Relaxed structures from a DFT study of Zr substituting for Al at the Σ5 (310)[001] symmetric tilt grain boundary in CsCl-type NiAl

They can include metastable forms and reference structures, such as a clean host or a free molecule. Learned potentials proposed many of the starting structures, and made any amorphous part.

A periodic cell (Al83Ni84Zr), relaxed in r2SCAN with the first 24 atoms held:
168
Lattice="8.5913 0 0 0 9.056 0 0 0 26.1439" pbc="T T T"
Ni 0 1.01 0
Ni 2.864 1.01 0
Ni 5.728 1.01 0
Al 1.432 5.395 0
Al 4.296 5.395 0
Al 7.159 5.395 0
Ni 0 7.196 1.179
Ni 2.864 7.196 1.179
Ni 5.728 7.196 1.179
Al 1.432 2.71 1.275
Al 4.296 2.71 1.275
Al 7.159 2.71 1.275
Al 1.432 0.002 1.853
Al 4.296 0.002 1.853
Al 7.159 0.002 1.853
Al 1.432 0.002 24.291
Al 4.296 0.002 24.291
Al 7.159 0.002 24.291
Al 1.432 2.71 24.869
Al 4.296 2.71 24.869
Al 7.159 2.71 24.869
Ni 0 7.196 24.965
Ni 2.864 7.196 24.965
Ni 5.728 7.196 24.965
Ni -0.001 4.579 2.007
Ni 2.864 4.579 2.007
Ni 5.728 4.578 2.003
Al 1.433 6.359 2.908
Al 4.297 6.358 2.91
Al 7.159 6.358 2.91
Ni 2.865 1.779 2.971
Ni 5.728 1.782 2.979
Ni 8.59 1.779 2.972
Ni 0 8.197 3.738
Ni 2.866 8.197 3.737
Ni 5.729 8.195 3.738
Al 1.433 3.642 3.848
Al 4.294 3.643 3.849
Al 7.163 3.642 3.849
Al 1.433 0.918 4.748
Ni 0.004 5.484 4.71
Ni 2.862 5.484 4.71
Ni 5.729 5.479 4.711
Al 4.296 0.918 4.753
Al 7.16 0.918 4.753
Al 1.433 7.311 5.589
Al 4.296 7.309 5.592
Al 7.161 7.309 5.592
Ni 0.011 2.729 5.684
Ni 2.856 2.729 5.683
Ni 5.73 2.74 5.678
Al 1.434 4.587 6.515
Al 4.284 4.591 6.506
Al 7.174 4.591 6.506
Ni 0.011 0.033 6.559
Ni 2.856 0.033 6.559
Ni 5.729 0.029 6.564
Ni 0.015 6.425 7.392
Ni 2.853 6.425 7.392
Ni 5.729 6.417 7.396
Al 1.434 1.828 7.518
Al 4.296 1.833 7.476
Al 7.163 1.833 7.477
Ni 0.014 3.704 8.307
Ni 2.854 3.703 8.308
Ni 5.729 3.736 8.264
Al 1.434 8.235 8.412
Al 4.285 8.215 8.37
Al 7.176 8.215 8.369
Al 1.435 5.516 9.231
Al 4.293 5.52 9.212
Al 7.168 5.521 9.212
Ni 5.73 0.91 9.342
Ni 2.887 0.939 9.404
Ni 8.572 0.938 9.405
Al 4.343 2.82 10.028
Al 7.118 2.82 10.027
Ni 5.731 7.329 10.141
Al 1.435 2.816 10.151
Ni 0.003 7.351 10.187
Ni 2.867 7.352 10.187
Ni 2.914 4.569 11.036
Ni 8.548 4.57 11.035
Ni 5.731 4.563 11.058
Al 4.354 0.058 11.322
Al 7.107 0.057 11.322
Zr 1.435 0.22 11.622
Ni 5.732 2.028 11.834
Ni 3.088 2.107 11.824
Ni 8.373 2.108 11.824
Al 1.436 6.33 11.837
Al 4.312 6.387 11.844
Al 7.151 6.387 11.844
Al 1.436 3.591 13.05
Al 4.328 3.702 13.14
Al 7.136 3.703 13.141
Ni 5.732 7.995 13.185
Ni 2.961 7.9 13.253
Ni 8.503 7.899 13.253
Ni 0.009 1.695 14.164
Ni 2.863 1.695 14.164
Ni 5.732 1.732 14.204
Al 1.437 6.235 14.397
Al 4.329 6.229 14.411
Al 7.135 6.229 14.411
Al 1.436 8.945 14.981
Al 4.313 8.96 15.021
Al 7.15 8.96 15.021
Ni 0.016 4.376 15.113
Ni 2.857 4.376 15.112
Ni 5.731 4.373 15.139
Al 1.436 2.591 15.947
Al 4.29 2.598 15.964
Al 7.173 2.598 15.964
Ni 2.877 7.192 16.085
Ni 5.731 7.19 16.119
Ni 8.587 7.191 16.084
Ni 0.008 0.804 16.834
Ni 2.863 0.805 16.834
Ni 5.731 0.809 16.853
Al 1.435 5.344 16.955
Al 4.294 5.338 16.965
Al 7.167 5.338 16.965
Ni 0.011 3.514 17.791
Ni 2.859 3.514 17.79
Ni 5.73 3.51 17.788
Al 1.435 8.091 17.839
Al 4.295 8.095 17.853
Al 7.166 8.095 17.853
Al 1.434 1.717 18.68
Al 4.295 1.72 18.683
Al 7.166 1.72 18.683
Ni 0.004 6.292 18.773
Ni 2.865 6.292 18.773
Ni 5.73 6.291 18.783
Al 1.434 4.461 19.611
Al 4.297 4.459 19.61
Al 7.163 4.459 19.61
Ni 0.005 8.999 19.645
Ni 2.863 8.999 19.645
Ni 5.73 9.001 19.649
Ni 0.005 2.647 20.477
Ni 2.863 2.647 20.477
Ni 5.729 2.648 20.472
Al 1.433 7.216 20.571
Al 4.296 7.217 20.572
Al 7.162 7.217 20.572
Al 1.433 0.856 21.426
Al 4.295 0.857 21.424
Al 7.162 0.858 21.424
Ni 0.002 5.397 21.42
Ni 2.864 5.397 21.419
Ni 5.729 5.397 21.419
Al 1.433 3.594 22.297
Al 4.296 3.593 22.295
Al 7.161 3.593 22.295
Ni 0.001 8.148 22.415
Ni 2.864 8.148 22.415
Ni 5.728 8.149 22.414
Ni 0 1.753 23.184
Ni 2.864 1.753 23.184
Ni 5.728 1.755 23.18
Al 1.433 6.32 23.236
Al 4.296 6.321 23.234
Al 7.16 6.32 23.234
Ni -0.001 4.561 24.137
Ni 2.865 4.561 24.137
Ni 5.727 4.561 24.134

A periodic cell (Al83Ni84Zr), relaxed in r2SCAN with the first 24 atoms held:
168
Lattice="8.5913 0 0 0 9.056 0 0 0 26.1439" pbc="T T T"
Ni 0 1.01 0
Ni 2.864 1.01 0
Ni 5.728 1.01 0
Al 1.432 5.395 0
Al 4.296 5.395 0
Al 7.159 5.395 0
Ni 0 7.196 1.179
Ni 2.864 7.196 1.179
Ni 5.728 7.196 1.179
Al 1.432 2.71 1.275
Al 4.296 2.71 1.275
Al 7.159 2.71 1.275
Al 1.432 0.002 1.853
Al 4.296 0.002 1.853
Al 7.159 0.002 1.853
Al 1.432 0.002 24.291
Al 4.296 0.002 24.291
Al 7.159 0.002 24.291
Al 1.432 2.71 24.869
Al 4.296 2.71 24.869
Al 7.159 2.71 24.869
Ni 0 7.196 24.965
Ni 2.864 7.196 24.965
Ni 5.728 7.196 24.965
Ni 0.001 4.57 2.003
Ni 2.863 4.57 2.003
Ni 5.728 4.57 2.008
Al 1.432 6.338 2.906
Al 4.295 6.338 2.907
Al 7.16 6.338 2.907
Ni -0.001 1.767 2.965
Ni 2.864 1.767 2.965
Ni 5.727 1.765 2.96
Ni 0.001 8.171 3.73
Ni 2.864 8.171 3.73
Ni 5.729 8.171 3.727
Al 1.433 3.618 3.844
Al 4.296 3.618 3.844
Al 7.16 3.618 3.844
Al 1.432 0.888 4.729
Al 4.297 0.886 4.727
Al 7.159 0.886 4.727
Ni 0.005 5.437 4.713
Ni 2.861 5.437 4.713
Ni 5.729 5.437 4.715
Al 1.433 7.263 5.573
Al 4.295 7.261 5.574
Al 7.162 7.261 5.574
Ni 0.001 2.691 5.669
Ni 2.866 2.691 5.668
Ni 5.729 2.688 5.665
Al 1.433 4.515 6.522
Al 4.296 4.521 6.515
Al 7.162 4.521 6.515
Ni 0.002 9.047 6.518
Ni 2.865 9.048 6.518
Ni 5.729 9.043 6.517
Ni 0.009 6.35 7.37
Ni 2.857 6.351 7.37
Ni 5.729 6.35 7.365
Al 1.434 1.779 7.472
Al 4.298 1.773 7.462
Al 7.16 1.773 7.462
Ni 2.874 3.6 8.326
Ni 5.729 3.602 8.317
Ni 8.584 3.6 8.325
Al 4.299 8.148 8.311
Al 7.16 8.148 8.312
Al 1.435 8.158 8.316
Al 1.435 5.421 9.201
Al 4.305 5.435 9.177
Al 7.154 5.435 9.177
Ni 2.876 0.863 9.313
Ni 5.73 0.86 9.317
Ni 8.583 0.863 9.314
Al 1.434 2.688 10.145
Al 4.311 2.696 10.128
Al 7.149 2.696 10.128
Ni 0.005 7.277 10.083
Ni 2.865 7.277 10.083
Ni 5.73 7.253 10.086
Ni 2.909 4.48 10.981
Ni 5.731 4.484 11.024
Ni 8.552 4.481 10.981
Al 4.314 9.007 11.181
Al 7.146 9.007 11.18
Al 1.434 9.053 11.204
Al 4.284 6.324 11.791
Al 7.176 6.325 11.791
Al 1.436 6.36 11.798
Ni 2.927 1.819 11.875
Ni 5.729 1.822 11.881
Ni 8.532 1.82 11.876
Al 4.358 3.633 13.073
Al 7.105 3.633 13.072
Zr 1.435 3.688 13.073
Ni 5.731 8.002 13.072
Ni 2.903 8.1 13.073
Ni 8.558 8.101 13.071
Ni 2.929 1.82 14.272
Ni 5.731 1.822 14.266
Ni 8.534 1.821 14.273
Al 1.436 6.36 14.348
Al 4.286 6.324 14.355
Al 7.178 6.325 14.355
Al 1.435 9.052 14.941
Al 4.316 9.007 14.966
Al 7.148 9.007 14.965
Ni 5.732 4.484 15.121
Ni 2.91 4.48 15.166
Ni 8.553 4.481 15.166
Al 1.436 2.688 16.002
Al 4.312 2.696 16.019
Al 7.151 2.696 16.019
Ni 0.006 7.276 16.065
Ni 2.867 7.276 16.065
Ni 5.731 7.253 16.061
Ni 2.877 0.862 16.833
Ni 5.732 0.86 16.829
Ni 8.585 0.862 16.832
Al 1.436 5.421 16.945
Al 4.307 5.435 16.969
Al 7.155 5.435 16.969
Ni 2.876 3.601 17.821
Ni 5.731 3.603 17.829
Ni 8.586 3.601 17.821
Al 4.301 8.148 17.834
Al 7.161 8.148 17.834
Al 1.435 8.157 17.83
Al 1.435 1.78 18.674
Al 4.3 1.773 18.683
Al 7.161 1.773 18.683
Ni 5.73 6.35 18.781
Ni 0.011 6.35 18.776
Ni 2.859 6.35 18.776
Al 1.434 4.515 19.623
Al 4.297 4.521 19.63
Al 7.163 4.521 19.63
Ni 0.003 9.048 19.627
Ni 2.865 9.048 19.627
Ni 5.73 9.044 19.629
Ni 0.001 2.692 20.476
Ni 2.867 2.692 20.476
Ni 5.73 2.689 20.479
Al 1.433 7.263 20.572
Al 4.296 7.261 20.571
Al 7.163 7.261 20.571
Al 1.433 0.889 21.415
Al 4.298 0.887 21.418
Al 7.16 0.887 21.418
Ni 0.005 5.437 21.431
Ni 2.861 5.437 21.431
Ni 5.729 5.437 21.43
Al 1.433 3.618 22.3
Al 4.297 3.619 22.3
Al 7.161 3.619 22.301
Ni 0.001 8.172 22.413
Ni 2.864 8.172 22.414
Ni 5.729 8.171 22.417
Ni 0 1.768 23.178
Ni 2.864 1.768 23.178
Ni 5.728 1.766 23.183
Al 1.432 6.339 23.238
Al 4.296 6.338 23.237
Al 7.16 6.338 23.237
Ni 0.001 4.57 24.142
Ni 2.863 4.57 24.141
Ni 5.728 4.571 24.137

A periodic cell (Al83Ni84Zr), relaxed in r2SCAN with the first 24 atoms held:
168
Lattice="8.5913 0 0 0 9.056 0 0 0 26.1439" pbc="T T T"
Ni 0 1.01 0
Ni 2.864 1.01 0
Ni 5.728 1.01 0
Al 1.432 5.395 0
Al 4.296 5.395 0
Al 7.159 5.395 0
Ni 0 7.196 1.179
Ni 2.864 7.196 1.179
Ni 5.728 7.196 1.179
Al 1.432 2.71 1.275
Al 4.296 2.71 1.275
Al 7.159 2.71 1.275
Al 1.432 0.002 1.853
Al 4.296 0.002 1.853
Al 7.159 0.002 1.853
Al 1.432 0.002 24.291
Al 4.296 0.002 24.291
Al 7.159 0.002 24.291
Al 1.432 2.71 24.869
Al 4.296 2.71 24.869
Al 7.159 2.71 24.869
Ni 0 7.196 24.965
Ni 2.864 7.196 24.965
Ni 5.728 7.196 24.965
Ni 0.001 4.566 2.003
Ni 2.863 4.567 2.003
Ni 5.728 4.567 2.006
Al 1.432 6.332 2.905
Al 4.295 6.332 2.905
Al 7.161 6.332 2.905
Ni 0 1.763 2.962
Ni 2.864 1.763 2.962
Ni 5.728 1.76 2.963
Ni 0.003 8.163 3.73
Ni 2.864 8.163 3.73
Ni 5.729 8.161 3.73
Al 1.433 3.608 3.844
Al 4.298 3.61 3.842
Al 7.16 3.61 3.842
Al 1.433 0.878 4.725
Al 4.295 0.874 4.722
Al 7.162 0.874 4.723
Ni 0.006 5.422 4.714
Ni 2.861 5.422 4.714
Ni 5.73 5.428 4.712
Al 1.434 7.245 5.574
Al 4.298 7.244 5.57
Al 7.161 7.244 5.57
Ni 2.871 2.673 5.659
Ni 5.73 2.67 5.664
Ni 8.587 2.674 5.659
Al 1.434 4.497 6.526
Al 4.302 4.506 6.509
Al 7.158 4.506 6.51
Ni 0.002 9.024 6.504
Ni 2.866 9.023 6.503
Ni 5.729 9.031 6.507
Ni 0.002 6.333 7.369
Ni 2.867 6.332 7.369
Ni 5.73 6.327 7.373
Al 1.435 1.752 7.462
Al 4.294 1.76 7.471
Al 7.165 1.759 7.471
Ni 2.888 3.602 8.316
Ni 5.73 3.596 8.315
Ni 8.572 3.601 8.316
Al 1.435 8.139 8.326
Al 4.3 8.119 8.293
Al 7.161 8.119 8.293
Al 1.436 5.436 9.207
Al 4.301 5.402 9.208
Al 7.16 5.401 9.208
Ni 2.917 0.807 9.334
Ni 5.73 0.828 9.303
Ni 8.543 0.807 9.333
Ni 2.888 7.249 10.093
Ni 5.731 7.245 10.059
Ni 8.576 7.248 10.092
Al 4.35 2.682 10.158
Al 7.112 2.682 10.159
Zr 1.435 2.677 10.293
Ni 2.971 4.523 11.112
Ni 5.732 4.481 11.082
Ni 8.493 4.523 11.111
Al 1.435 8.98 11.238
Al 4.327 8.997 11.188
Al 7.135 8.996 11.186
Al 1.437 6.318 11.796
Al 4.332 6.364 11.815
Al 7.132 6.365 11.815
Ni 5.731 1.803 11.922
Ni 3.005 1.746 12.008
Ni 8.457 1.745 12.008
Al 4.314 3.669 13.11
Al 7.151 3.668 13.109
Ni 2.88 8.03 13.086
Ni 8.583 8.03 13.086
Ni 5.732 8.061 13.101
Al 1.436 3.675 13.151
Ni 0.014 1.897 14.319
Ni 2.858 1.897 14.319
Ni 5.731 1.874 14.272
Al 1.436 6.352 14.357
Al 4.303 6.353 14.365
Al 7.161 6.353 14.365
Al 1.436 0.006 14.938
Al 4.292 0.015 14.94
Al 7.17 0.015 14.94
Ni 2.875 4.504 15.122
Ni 5.732 4.499 15.109
Ni 8.588 4.504 15.122
Al 1.435 2.739 16.042
Al 4.307 2.729 16.023
Al 7.156 2.729 16.023
Ni 0.004 7.296 16.049
Ni 2.868 7.296 16.049
Ni 5.732 7.304 16.053
Ni 0.004 0.889 16.833
Ni 2.866 0.889 16.833
Ni 5.731 0.888 16.827
Al 1.435 5.452 16.947
Al 4.301 5.452 16.948
Al 7.16 5.452 16.948
Ni 2.871 3.633 17.828
Ni 5.731 3.634 17.826
Ni 8.589 3.633 17.828
Al 1.435 8.172 17.822
Al 4.297 8.172 17.823
Al 7.164 8.173 17.823
Al 1.434 1.799 18.682
Al 4.3 1.797 18.679
Al 7.16 1.797 18.679
Ni 0.002 6.369 18.768
Ni 2.866 6.369 18.768
Ni 5.73 6.37 18.769
Ni 0.002 0.007 19.617
Ni 2.866 0.007 19.617
Ni 5.729 0.005 19.617
Al 1.434 4.54 19.627
Al 4.298 4.541 19.628
Al 7.161 4.541 19.629
Ni 0.001 2.707 20.477
Ni 2.867 2.707 20.477
Ni 5.729 2.706 20.479
Al 1.433 7.276 20.565
Al 4.296 7.276 20.566
Al 7.161 7.276 20.566
Al 1.433 0.898 21.413
Al 4.297 0.897 21.413
Al 7.16 0.897 21.413
Ni 0.002 5.45 21.431
Ni 2.864 5.45 21.431
Ni 5.729 5.449 21.431
Al 1.433 3.627 22.3
Al 4.296 3.627 22.301
Al 7.161 3.627 22.301
Ni 0.001 8.179 22.413
Ni 2.864 8.179 22.412
Ni 5.728 8.178 22.413
Ni 0 1.772 23.178
Ni 2.864 1.772 23.177
Ni 5.728 1.772 23.179
Al 1.432 6.344 23.236
Al 4.295 6.345 23.236
Al 7.16 6.345 23.236
Ni 0 4.574 24.143
Ni 2.864 4.573 24.142
Ni 5.728 4.574 24.138

A periodic cell (Al83Ni84Zr), relaxed in r2SCAN with the first 24 atoms held:
168
Lattice="8.5913 0 0 0 9.056 0 0 0 26.1439" pbc="T T T"
Ni 0 1.01 0
Ni 2.864 1.01 0
Ni 5.728 1.01 0
Al 1.432 5.395 0
Al 4.296 5.395 0
Al 7.159 5.395 0
Ni 0 7.196 1.179
Ni 2.864 7.196 1.179
Ni 5.728 7.196 1.179
Al 1.432 2.71 1.275
Al 4.296 2.71 1.275
Al 7.159 2.71 1.275
Al 1.432 0.002 1.853
Al 4.296 0.002 1.853
Al 7.159 0.002 1.853
Al 1.432 0.002 24.291
Al 4.296 0.002 24.291
Al 7.159 0.002 24.291
Al 1.432 2.71 24.869
Al 4.296 2.71 24.869
Al 7.159 2.71 24.869
Ni 0 7.196 24.965
Ni 2.864 7.196 24.965
Ni 5.728 7.196 24.965
Ni -0.001 4.564 2.005
Ni 2.865 4.564 2.005
Ni 5.728 4.564 2.002
Al 1.432 6.325 2.904
Al 4.297 6.325 2.906
Al 7.159 6.326 2.906
Ni -0.001 1.757 2.962
Ni 2.864 1.757 2.962
Ni 5.728 1.755 2.958
Ni 0.002 8.153 3.726
Ni 2.864 8.153 3.726
Ni 5.729 8.153 3.73
Al 1.433 3.601 3.842
Al 4.297 3.601 3.841
Al 7.16 3.601 3.841
Al 1.433 0.862 4.718
Al 4.296 0.862 4.719
Al 7.16 0.862 4.72
Ni 0.002 5.41 4.713
Ni 2.864 5.411 4.713
Ni 5.729 5.411 4.72
Al 1.433 7.227 5.567
Al 4.295 7.229 5.57
Al 7.162 7.229 5.57
Ni 0.002 2.657 5.657
Ni 2.865 2.657 5.657
Ni 5.729 2.66 5.657
Al 1.433 4.474 6.525
Al 4.292 4.479 6.516
Al 7.166 4.48 6.516
Ni 0.007 9.009 6.504
Ni 2.859 9.009 6.503
Ni 5.729 9.009 6.503
Al 4.297 1.731 7.447
Al 7.161 1.731 7.447
Ni 0.006 6.304 7.361
Ni 2.86 6.304 7.362
Ni 5.729 6.305 7.367
Al 1.434 1.741 7.459
Ni 2.878 3.541 8.331
Ni 8.58 3.54 8.332
Ni 5.729 3.556 8.315
Al 1.435 8.106 8.3
Al 4.287 8.105 8.293
Al 7.173 8.105 8.293
Al 1.434 5.348 9.193
Al 4.293 5.377 9.188
Al 7.166 5.377 9.188
Ni 0.006 0.822 9.298
Ni 2.861 0.823 9.299
Ni 5.729 0.797 9.284
Ni 5.73 7.222 10.03
Al 4.325 2.609 10.113
Al 7.135 2.609 10.112
Ni 0.037 7.211 10.072
Ni 2.835 7.211 10.073
Al 1.434 2.641 10.165
Ni 2.951 4.367 11.029
Ni 5.73 4.398 11.019
Ni 8.509 4.367 11.029
Al 1.434 9.005 11.188
Al 4.306 8.968 11.154
Al 7.154 8.968 11.153
Al 4.356 6.31 11.768
Al 7.104 6.31 11.767
Ni 2.929 1.76 11.879
Ni 5.73 1.777 11.893
Ni 8.531 1.759 11.879
Zr 1.433 6.144 12.029
Al 1.435 3.407 13.042
Al 4.297 3.653 13.049
Al 7.166 3.653 13.049
Ni 2.887 8.149 13.105
Ni 5.731 8.069 13.077
Ni 8.574 8.152 13.108
Ni 2.917 1.846 14.258
Ni 8.547 1.845 14.258
Ni 5.732 1.895 14.257
Al 4.252 6.404 14.328
Al 7.212 6.404 14.327
Al 1.437 6.535 14.605
Ni 0.069 4.521 14.948
Ni 2.804 4.521 14.95
Al 4.323 0.025 14.974
Al 7.14 0.025 14.974
Al 1.436 0.074 14.995
Ni 5.731 4.547 15.037
Al 1.436 2.744 15.967
Al 4.291 2.789 15.973
Al 7.172 2.789 15.973
Ni 5.732 7.298 16.046
Ni 2.946 7.367 16.16
Ni 8.517 7.368 16.159
Ni 2.891 0.942 16.846
Ni 8.57 0.942 16.846
Ni 5.731 0.954 16.821
Al 7.175 5.45 16.902
Al 4.287 5.45 16.903
Al 1.435 5.458 16.965
Ni 0.011 3.632 17.798
Ni 2.859 3.632 17.798
Ni 5.731 3.654 17.79
Al 1.435 8.209 17.845
Al 4.335 8.218 17.863
Al 7.126 8.218 17.863
Al 1.434 1.822 18.68
Al 4.305 1.833 18.684
Al 7.156 1.833 18.685
Ni 5.73 6.366 18.748
Ni 2.883 6.384 18.762
Ni 8.577 6.385 18.761
Ni 2.87 0.035 19.633
Ni 8.589 0.035 19.632
Al 4.295 4.545 19.608
Al 7.165 4.545 19.608
Al 1.434 4.551 19.613
Ni 5.73 0.039 19.657
Ni 0.006 2.718 20.491
Ni 2.862 2.718 20.491
Ni 5.729 2.729 20.487
Al 1.433 7.285 20.556
Al 4.302 7.285 20.564
Al 7.157 7.285 20.564
Al 1.433 0.908 21.421
Al 4.296 0.914 21.427
Al 7.162 0.914 21.427
Ni 2.867 5.457 21.415
Ni 5.729 5.45 21.418
Ni 8.59 5.457 21.416
Al 1.433 3.641 22.302
Al 4.296 3.639 22.302
Al 7.161 3.638 22.302
Ni 0.002 8.185 22.41
Ni 2.863 8.186 22.41
Ni 5.728 8.184 22.412
Ni 0.002 1.781 23.182
Ni 2.862 1.781 23.182
Ni 5.728 1.782 23.186
Al 1.432 6.349 23.23
Al 4.297 6.348 23.231
Al 7.16 6.348 23.231
Ni 0 4.578 24.139
Ni 2.864 4.578 24.139
Ni 5.728 4.577 24.146

A slab (Al83Ni84Zr, net moment 1.6 μB), relaxed in r2SCAN with the first 24 atoms held:
168
Lattice="8.5913 0 0 0 9.056 0 0 0 38.56" pbc="T T F"
Al 1.433 8.987 15.665
Al 4.297 8.987 15.665
Al 7.16 8.987 15.665
Al 1.433 2.622 16.239
Al 4.297 2.622 16.239
Al 7.16 2.622 16.239
Ni 0.001 7.125 16.329
Ni 2.865 7.125 16.329
Ni 5.728 7.125 16.329
Ni 0.001 0.925 17.533
Ni 2.865 0.925 17.533
Ni 5.728 0.925 17.533
Al 1.433 5.325 17.505
Al 4.297 5.325 17.505
Al 7.16 5.325 17.505
Ni 0.001 7.131 18.692
Ni 2.865 7.131 18.692
Ni 5.728 7.131 18.692
Al 1.433 2.632 18.786
Al 4.297 2.632 18.786
Al 7.16 2.632 18.786
Al 1.433 8.985 19.389
Al 4.297 8.985 19.389
Al 7.16 8.985 19.389
Al 1.435 8.754 6.479
Al 4.287 8.851 6.502
Al 7.173 8.851 6.502
Ni 5.73 4.59 6.641
Ni 3.084 4.679 6.579
Ni 8.375 4.678 6.579
Zr 1.434 2.755 6.9
Al 4.354 2.705 7.249
Al 7.105 2.705 7.25
Ni 2.907 7.123 7.422
Ni 8.552 7.125 7.423
Ni 5.73 7.155 7.396
Ni 2.87 0.862 8.144
Ni 8.589 0.862 8.143
Ni 5.729 0.832 8.182
Al 1.434 5.369 8.251
Al 4.341 5.376 8.397
Al 7.118 5.375 8.397
Ni 0.036 3.498 9.137
Ni 2.833 3.499 9.138
Ni 5.729 3.476 9.229
Al 1.435 8.072 9.163
Al 4.296 8.069 9.187
Al 7.163 8.069 9.187
Al 1.434 1.693 10.001
Al 4.278 1.695 10.026
Al 7.182 1.696 10.026
Ni 0.018 6.268 10.148
Ni 2.851 6.267 10.148
Ni 5.729 6.298 10.197
Al 1.434 4.417 10.957
Al 4.293 4.423 10.987
Al 7.166 4.424 10.987
Ni 0.01 8.958 11.008
Ni 2.858 8.958 11.008
Ni 5.73 8.963 10.999
Ni 5.73 2.589 11.838
Ni 0.011 2.597 11.851
Ni 2.857 2.597 11.852
Al 1.434 7.176 11.938
Al 4.288 7.179 11.946
Al 7.17 7.179 11.946
Al 1.433 0.806 12.784
Al 4.295 0.805 12.782
Al 7.164 0.805 12.783
Ni 0.009 5.342 12.781
Ni 2.859 5.342 12.781
Ni 5.729 5.356 12.799
Al 1.434 3.537 13.666
Al 4.299 3.538 13.662
Al 7.16 3.538 13.662
Ni 0.003 8.097 13.777
Ni 2.865 8.097 13.777
Ni 5.729 8.095 13.78
Ni 0.001 1.694 14.54
Ni 2.865 1.694 14.54
Ni 5.729 1.693 14.53
Al 1.433 6.256 14.602
Al 4.294 6.256 14.602
Al 7.163 6.255 14.603
Ni 0.002 4.485 15.504
Ni 2.864 4.485 15.505
Ni 5.729 4.487 15.502
Ni 0.001 4.507 19.497
Ni 2.865 4.507 19.497
Ni 5.729 4.507 19.502
Al 1.433 6.27 20.427
Al 4.297 6.27 20.428
Al 7.161 6.271 20.427
Ni 0.001 1.699 20.488
Ni 2.865 1.699 20.488
Ni 5.729 1.698 20.487
Al 1.433 3.563 21.345
Al 4.297 3.563 21.346
Al 7.162 3.563 21.346
Ni 0.001 8.091 21.274
Ni 2.865 8.091 21.274
Ni 5.729 8.09 21.275
Ni 0.002 5.371 22.235
Ni 2.865 5.371 22.235
Ni 5.729 5.371 22.235
Al 1.433 0.814 22.254
Al 4.297 0.814 22.254
Al 7.161 0.814 22.254
Ni 0.003 2.645 23.149
Ni 2.866 2.645 23.149
Ni 5.73 2.644 23.148
Al 1.434 7.181 23.13
Al 4.298 7.18 23.13
Al 7.162 7.18 23.13
Al 1.434 4.463 24.049
Al 4.298 4.463 24.048
Al 7.162 4.463 24.048
Ni 0.003 8.975 24.059
Ni 2.866 8.975 24.059
Ni 5.73 8.975 24.059
Al 1.435 1.743 24.945
Al 4.299 1.743 24.945
Al 7.162 1.743 24.945
Ni 0.003 6.265 24.962
Ni 2.867 6.265 24.962
Ni 5.73 6.265 24.961
Ni 0.003 3.556 25.85
Ni 2.867 3.556 25.85
Ni 5.731 3.556 25.851
Al 1.435 8.072 25.861
Al 4.299 8.072 25.861
Al 7.163 8.072 25.861
Ni 0.003 0.859 26.746
Ni 2.867 0.859 26.746
Ni 5.731 0.859 26.746
Al 1.435 5.347 26.796
Al 4.299 5.347 26.796
Al 7.163 5.347 26.796
Al 1.436 2.677 27.666
Al 4.299 2.677 27.666
Al 7.163 2.677 27.666
Ni 0.004 7.143 27.661
Ni 2.868 7.143 27.661
Ni 5.731 7.143 27.661
Al 1.436 8.982 28.52
Al 4.3 8.982 28.52
Al 7.163 8.982 28.52
Ni 0.004 4.467 28.675
Ni 2.868 4.467 28.675
Ni 5.731 4.466 28.676
Ni 0.004 1.724 29.398
Ni 2.867 1.724 29.398
Ni 5.731 1.724 29.398
Al 1.436 6.288 29.569
Al 4.3 6.288 29.569
Al 7.163 6.288 29.569
Ni 0.004 8.128 30.229
Ni 2.867 8.128 30.229
Ni 5.731 8.128 30.229
Al 1.436 3.506 30.442
Al 4.3 3.506 30.442
Al 7.163 3.506 30.442
Al 1.436 0.706 31.291
Al 4.3 0.707 31.291
Al 7.164 0.707 31.291
Ni 0.004 2.457 32.028
Ni 2.868 2.457 32.028
Ni 5.732 2.457 32.028
